Relaxed crystal structures

ZnGa2GeP4 (I-42m), relaxed in r2SCAN:
{"group": "I-42m", "cell": {"a": 5.45, "c": 10.812}, "sites": [["Zn", "2a", 0, 0, 0], ["Ge", "2b", 0, 0, 0.5], ["Ga", "4d", 0, 0.5, 0.25], ["P", "8i", 0.2523, 0.2523, 0.1241]]}

ZnGa2GeAsP3 (Cm), relaxed in r2SCAN:
{"group": "Cm", "cell": {"a": 7.789, "b": 7.783, "c": 6.711, "beta": 125.6}, "sites": [["Zn", "2a", 0.989, 0, 0.993], ["Ge", "2a", 0.5053, 0, 0.9984], ["Ga", "4b", 0.5042, 0.256, 0.5054], ["As", "2a", 0.375, 0, 0.249], ["P", "2a", 0.8739, 0, 0.2491], ["P", "4b", 0.8778, 0.2532, 0.7524]]}

Zn2Ge2AsP3 (C2), relaxed in r2SCAN:
{"group": "I2", "cell": {"a": 5.512, "b": 5.492, "c": 10.842, "beta": 90.24}, "sites": [["Zn", "4c", 0.7408, 0.993, 0.8709], ["Ge", "4c", 0.2547, 0.5065, 0.8737], ["As", "2a", 0, 0.2495, 0], ["P", "2b", 0.5, 0.7483, 0], ["P", "4c", 0.494, 0.2525, 0.7499]]}

ZnGa2GeAsP3 (Cmc21), relaxed in r2SCAN:
{"group": "Cmc2_1", "cell": {"a": 7.784, "b": 7.784, "c": 10.92}, "sites": [["Zn", "4a", 0, 0.742, 0.9965], ["Ge", "4a", 0, 0.2522, 0.9991], ["Ga", "8b", 0.2543, -0.0017, 0.2526], ["As", "4a", 0, -0.0023, 0.1245], ["P", "4a", 0, 0.4966, 0.1246], ["P", "8b", 0.2532, 0.752, 0.8762]]}

Zn3Ga6Ge3As4P8 (C2), relaxed in r2SCAN:
{"group": "C2", "cell": {"a": 12.269, "b": 5.523, "c": 16.563, "beta": 116.76}, "sites": [["Zn", "2a", 0, 0.014, 0], ["Zn", "4c", 0.9958, 0.9872, 0.6681], ["Ge", "2b", 0, 0.5046, 0.5], ["Ge", "4c", 0.0031, 0.4919, 0.8325], ["Ga", "4c", 0.2531, 0.4897, 0.0822], ["Ga", "4c", 0.2508, 0.5076, 0.7502], ["Ga", "4c", 0.2462, 0.4909, 0.4176], ["As", "4c", 0.1237, 0.745, 0.1241], ["As", "4c", 0.1246, 0.2456, 0.6253], ["P", "4c", 0.1242, 0.7437, 0.7926], ["P", "4c", 0.1247, 0.7441, 0.459], ["P", "4c", 0.125, 0.2488, 0.9567], ["P", "4c", 0.1229, 0.2487, 0.2905]]}

Zn5Ga10Ge5As4P16 (I-4), relaxed in r2SCAN:
{"group": "I-4", "cell": {"a": 12.281, "c": 10.901}, "sites": [["Zn", "2a", 0, 0, 0], ["Zn", "8g", 0.1983, 0.5948, 0.9944], ["Ge", "2b", 0, 0, 0.5], ["Ge", "8g", 0.3005, 0.9024, 0.9971], ["Ga", "2c", 0, 0.5, 0.25], ["Ga", "2d", 0, 0.5, 0.75], ["Ga", "8g", 0.0965, 0.8005, 0.254], ["Ga", "8g", 0.4034, 0.6986, 0.254], ["As", "8g", 0.2498, 0.7489, 0.1242], ["P", "8g", 0.0493, 0.1508, 0.124], ["P", "8g", 0.4509, 0.3526, 0.1245], ["P", "8g", 0.65, 0.9524, 0.1243], ["P", "8g", 0.8519, 0.5509, 0.1238]]}

Zn3Ga6Ge2SiAs3P9 (Cm), relaxed in r2SCAN:
{"group": "Cm", "cell": {"a": 7.77, "b": 7.766, "c": 16.775, "beta": 103.54}, "sites": [["Zn", "2a", 0.9913, 0, 0.9977], ["Zn", "2a", 0.6566, 0, 0.3292], ["Zn", "2a", 0.325, 0, 0.6654], ["Ga", "4b", 0.3337, 0.256, 0.1662], ["Ga", "4b", 0.0019, 0.2561, 0.5015], ["Ga", "4b", 0.6698, 0.256, 0.8368], ["Si", "2a", 0.5057, 0, 0.9988], ["Ge", "2a", 0.1715, 0, 0.3318], ["Ge", "2a", 0.839, 0, 0.6664], ["As", "2a", 0.2963, 0, 0.08], ["As", "2a", 0.9573, 0, 0.4155], ["As", "2a", 0.6265, 0, 0.7509], ["P", "2a", 0.783, 0, 0.08], ["P", "2a", 0.4573, 0, 0.4155], ["P", "2a", 0.1238, 0, 0.751], ["P", "4b", 0.6254, 0.254, 0.249], ["P", "4b", 0.2935, 0.2526, 0.5844], ["P", "4b", 0.9617, 0.2588, 0.9199]]}

ZnGa2GeAsP3 (P212121), relaxed in r2SCAN:
{"group": "P2_12_12_1", "cell": {"a": 11.002, "b": 5.505, "c": 10.924}, "sites": [["Zn", "4a", 0.1209, 0.7411, 0.9954], ["Ge", "4a", 0.3761, 0.2544, 0.9977], ["Ga", "4a", 0.1227, 0.2543, 0.2531], ["Ga", "4a", 0.377, 0.7421, 0.2531], ["As", "4a", 0.2494, -0.0023, 0.1242], ["P", "4a", 0.9989, 0.4956, 0.124], ["P", "4a", 0.252, 0.499, 0.8759], ["P", "4a", 0.9989, 0.0042, 0.8757]]}

Zn3Ga6SnGe2As3P9 (Cm), relaxed in PBEsol:
{"group": "Cm", "cell": {"a": 7.802, "b": 7.803, "c": 16.961, "beta": 103.35}, "sites": [["Zn", "2a", 0.9913, 0, 0.9977], ["Zn", "2a", 0.6611, 0, 0.3355], ["Zn", "2a", 0.3228, 0, 0.6609], ["Ga", "4b", 0.3407, 0.2561, 0.1739], ["Ga", "4b", 0.0037, 0.2563, 0.5025], ["Ga", "4b", 0.6674, 0.2561, 0.8311], ["Sn", "2a", 0.5066, 0, 0.0006], ["Ge", "2a", 0.1747, 0, 0.3349], ["Ge", "2a", 0.8393, 0, 0.6656], ["As", "2a", 0.2814, 0, 0.0897], ["As", "2a", 0.9607, 0, 0.4183], ["As", "2a", 0.6197, 0, 0.7465], ["P", "2a", 0.8094, 0, 0.09], ["P", "2a", 0.4592, 0, 0.4183], ["P", "2a", 0.1268, 0, 0.7467], ["P", "4b", 0.6313, 0.2494, 0.2554], ["P", "4b", 0.2942, 0.2536, 0.5837], ["P", "4b", 0.9576, 0.2398, 0.9121]]}

Zn5Ga10Ge5As6P14 (P1), relaxed in r2SCAN:
{"group": "P1", "cell": {"a": 10.285, "b": 10.287, "c": 10.942, "alpha": 57.96, "beta": 57.97, "gamma": 73.66}, "sites": [["Zn", "1a", 0.994, 0.997, 0.001], ["Zn", "1a", 0.5968, 0.7899, 0.7972], ["Zn", "1a", 0.1978, 0.5897, 0.5975], ["Zn", "1a", 0.7989, 0.3891, 0.3978], ["Zn", "1a", 0.3992, 0.1893, 0.1962], ["Ge", "1a", 0.4086, 0.1954, 0.6923], ["Ge", "1a", 0.0091, -0.005, 0.4916], ["Ge", "1a", 0.6098, 0.7942, 0.2912], ["Ge", "1a", 0.2112, 0.5912, 0.0956], ["Ge", "1a", 0.8078, 0.3952, 0.8918], ["Ga", "1a", 0.1035, 0.2991, 0.047], ["Ga", "1a", 0.7022, 0.0976, 0.8472], ["Ga", "1a", 0.3078, 0.9012, 0.6393], ["Ga", "1a", 0.903, 0.6978, 0.4473], ["Ga", "1a", 0.5025, 0.4969, 0.2488], ["Ga", "1a", 0.3077, 0.8877, 0.15], ["Ga", "1a", 0.9025, 0.6857, 0.9497], ["Ga", "1a", 0.5079, 0.4889, 0.7488], ["Ga", "1a", 0.1071, 0.2873, 0.5511], ["Ga", "1a", 0.708, 0.0893, 0.3496], ["As", "1a", 0.2053, 0.0938, 0.9714], ["As", "1a", 0.8031, 0.8934, 0.7696], ["As", "1a", 0.4054, 0.6928, 0.5691], ["As", "1a", 0.0048, 0.4915, 0.3726], ["As", "1a", 0.6043, 0.2926, 0.171], ["As", "1a", 0.1052, 0.7937, 0.9216], ["P", "1a", 0.7062, 0.5914, 0.7221], ["P", "1a", 0.3058, 0.3902, 0.5234], ["P", "1a", 0.9074, 0.191, 0.3219], ["P", "1a", 0.507, 0.9898, 0.1224], ["P", "1a", 0.802, 0.8921, 0.2738], ["P", "1a", 0.4049, 0.6913, 0.0726], ["P", "1a", 1.003, 0.4912, 0.8712], ["P", "1a", 0.6035, 0.2925, 0.6714], ["P", "1a", 0.2038, 0.094, 0.4691], ["P", "1a", 0.9023, 0.1963, 0.8216], ["P", "1a", 0.5048, -0.0029, 0.6201], ["P", "1a", 0.1041, 0.7957, 0.4212], ["P", "1a", 0.7038, 0.5939, 0.2223], ["P", "1a", 0.3056, 0.3951, 0.0208]]}
